Relaxed structures from a DFT study of a free-standing (-101) film of 8 cation layers cut from monoclinic (P21/c) Hf0.5Zr0.5O2; Hf and Zr in alternate planes, with 4 H2O taken up on each face per 35 Å² cell

They can include metastable forms, forms that only their symmetry keeps from distorting, and reference structures, such as a clean host or a free molecule. Many lattices were held, and may come from another functional. Learned potentials proposed many of the starting structures, and made any amorphous part.

A film (16 H, 8 Hf, 40 O and 8 Zr atoms), relaxed in r2SCAN+rVV10:
72
Lattice="5.2088 0 0 0 6.7262 0 0 0 34" pbc="T T F"
O 1.885 5.146 7
H 4.666 1.517 7.226
H 1.119 4.59 7.185
H 2.591 4.764 7.582
H 1.727 6.629 7.593
O 1.709 0.825 7.995
H 2.658 1.168 7.954
O 4.22 1.465 8.077
H 3.844 3.208 8.363
O 3.649 4.101 8.731
H 1.975 3.394 9.116
O 1.031 3.138 9.18
H 3.271 6.446 9.33
Hf 0.337 1.15 9.716
O 1.111 5.937 10.076
O 3.86 6.401 10.098
Zr 4.972 4.409 10.302
O 4.363 2.416 10.861
O 1.756 1.371 11.163
Zr 2.339 6.124 11.782
O 1.367 4.114 11.938
O 3.891 4.626 12.12
Hf 2.869 2.635 12.286
O 3.495 0.704 12.914
O 0.871 6.3 13.161
Hf 0.244 4.358 13.755
O 1.292 2.386 13.895
O 3.97 2.884 14.128
Zr 4.997 0.891 14.296
O 4.331 5.651 14.91
O 1.732 4.568 15.122
Zr 2.392 2.613 15.741
O 1.358 0.623 15.9
O 3.881 1.11 16.133
Hf 2.836 5.863 16.276
O 3.459 3.926 16.916
O 0.854 2.8 17.084
Hf 0.232 0.863 17.725
O 1.277 5.616 17.868
O 3.962 6.102 18.102
Zr 4.996 4.113 18.26
O 4.337 2.157 18.88
O 1.727 1.075 19.091
Zr 2.393 5.835 19.705
O 1.365 3.842 19.873
O 3.896 4.339 20.107
Hf 2.848 2.368 20.246
O 3.475 0.426 20.839
O 0.889 6.022 21.086
Hf 0.264 4.091 21.715
O 1.287 2.1 21.882
O 3.971 2.611 22.063
Zr 4.944 0.601 22.22
O 4.36 5.355 22.838
O 1.758 4.31 23.139
Zr 2.367 2.317 23.699
O 1.255 0.324 23.903
O 3.715 0.789 23.925
Hf 2.941 5.577 24.286
H 0.667 0.28 24.671
O 3.635 3.588 24.821
H 4.579 3.332 24.885
O 1.044 2.625 25.27
H 1.239 3.518 25.638
O 1.616 5.261 25.924
H 0.053 5.558 26.048
O 4.313 5.9 26.007
H 4.331 0.098 26.409
H 5.194 1.962 26.419
H 3.722 2.136 26.814
H 2.062 5.208 26.775
O 4.487 1.58 27

A film (16 H, 8 Hf, 40 O and 8 Zr atoms), relaxed in r2SCAN+rVV10:
72
Lattice="5.2088 0 0 0 6.7262 0 0 0 34.6" pbc="T T F"
O 1.879 5.143 6.988
H 4.657 1.514 7.211
H 1.113 4.587 7.174
H 2.585 4.761 7.569
H 1.72 6.624 7.58
H 2.649 1.164 7.94
O 1.7 0.821 7.981
O 4.211 1.461 8.062
H 3.835 3.203 8.35
O 3.64 4.095 8.718
H 1.965 3.389 9.102
O 1.021 3.133 9.165
H 3.262 6.441 9.316
Hf 0.327 1.145 9.7
O 1.101 5.932 10.059
O 3.85 6.397 10.084
Zr 4.963 4.404 10.288
O 4.354 2.41 10.849
O 1.747 1.366 11.146
Zr 2.328 6.119 11.765
O 1.357 4.11 11.922
O 3.88 4.621 12.105
Hf 2.858 2.63 12.27
O 3.48 0.699 12.901
O 0.855 6.296 13.141
Hf 0.232 4.354 13.74
O 1.279 2.384 13.877
O 3.958 2.879 14.112
Zr 4.986 0.886 14.279
O 4.324 5.647 14.9
O 1.724 4.568 15.102
Zr 2.381 2.611 15.722
O 1.347 0.623 15.879
O 3.869 1.106 16.119
Hf 2.822 5.859 16.264
O 3.444 3.923 16.902
O 0.838 2.8 17.06
Hf 0.216 0.86 17.702
O 1.265 5.623 17.85
O 3.949 6.101 18.093
Zr 4.992 4.115 18.24
O 4.333 2.157 18.864
O 1.721 1.075 19.063
Zr 2.385 5.852 19.707
O 1.35 3.862 19.842
O 3.874 4.331 20.09
Hf 2.827 2.36 20.211
O 3.452 0.442 20.857
O 0.86 6.008 21.086
Hf 0.208 4.106 21.672
O 1.229 2.154 21.79
O 3.912 2.618 22.084
Zr 4.974 0.591 22.293
O 4.236 5.354 22.823
O 1.598 4.261 23.207
Zr 2.371 2.251 23.574
O 1.347 0.404 23.724
O 3.785 0.843 23.996
Hf 2.763 5.685 24.209
H 4.529 3.684 24.501
O 3.618 3.63 24.819
O 1.34 2.619 25.509
H 1.344 3.613 25.747
H 0.573 2.189 25.942
O 1.457 5.163 25.871
H 5.046 5.659 25.96
H 3.854 2.628 26.088
O 4.099 5.973 26.065
H 4.175 0.211 26.225
O 4.233 1.951 26.73
H 1.923 5.309 26.7
H 4.09 2.301 27.612

A film (16 H, 8 Hf, 40 O and 8 Zr atoms), relaxed in r2SCAN+rVV10:
72
Lattice="5.2088 0 0 0 6.7262 0 0 0 35.6" pbc="T T F"
O 1.871 5.133 6.991
H 4.657 1.505 7.203
H 1.107 4.576 7.185
H 2.583 4.752 7.566
H 1.719 6.615 7.573
H 2.649 1.156 7.931
O 1.7 0.814 7.971
O 4.212 1.453 8.054
H 3.838 3.194 8.34
O 3.645 4.087 8.708
H 1.969 3.379 9.094
O 1.025 3.125 9.155
H 3.264 6.433 9.307
Hf 0.331 1.137 9.692
O 1.104 5.924 10.051
O 3.853 6.388 10.074
Zr 4.966 4.396 10.278
O 4.358 2.402 10.839
O 1.751 1.359 11.137
Zr 2.333 6.111 11.756
O 1.362 4.103 11.912
O 3.885 4.613 12.096
Hf 2.862 2.622 12.262
O 3.484 0.69 12.895
O 0.859 6.288 13.13
Hf 0.238 4.346 13.73
O 1.284 2.377 13.867
O 3.964 2.871 14.104
Zr 4.994 0.878 14.271
O 4.336 5.637 14.896
O 1.739 4.561 15.086
Zr 2.39 2.604 15.713
O 1.357 0.616 15.866
O 3.878 1.098 16.112
Hf 2.829 5.852 16.254
O 3.442 3.913 16.905
O 0.833 2.796 17.037
Hf 0.226 0.855 17.69
O 1.272 5.618 17.833
O 3.959 6.094 18.084
Zr 5.003 4.11 18.231
O 4.363 2.144 18.874
O 1.758 1.076 19.024
Zr 2.397 5.846 19.686
O 1.362 3.858 19.82
O 3.878 4.327 20.078
Hf 2.833 2.361 20.196
O 3.43 0.431 20.881
O 0.816 6.018 21.002
Hf 0.227 4.105 21.658
O 1.231 2.147 21.755
O 3.932 2.615 22.063
Zr 5.008 0.599 22.242
O 4.315 5.362 22.866
O 1.728 4.277 23.044
Zr 2.403 2.263 23.546
O 1.45 0.371 23.623
O 3.886 0.91 24.035
Hf 2.809 5.667 24.175
H 5.13 1.889 24.818
O 3.295 3.622 24.954
O 0.716 2.436 25.051
H 0.431 3.357 25.198
O 1.087 5.167 25.701
H 0.167 5.56 25.784
H 3.231 3.503 25.911
O 3.817 5.972 26.055
H 3.926 0.197 26.161
H 1.392 4.919 26.592
H 3.281 5.07 27.239
O 2.764 4.329 27.686
H 3.021 4.306 28.609
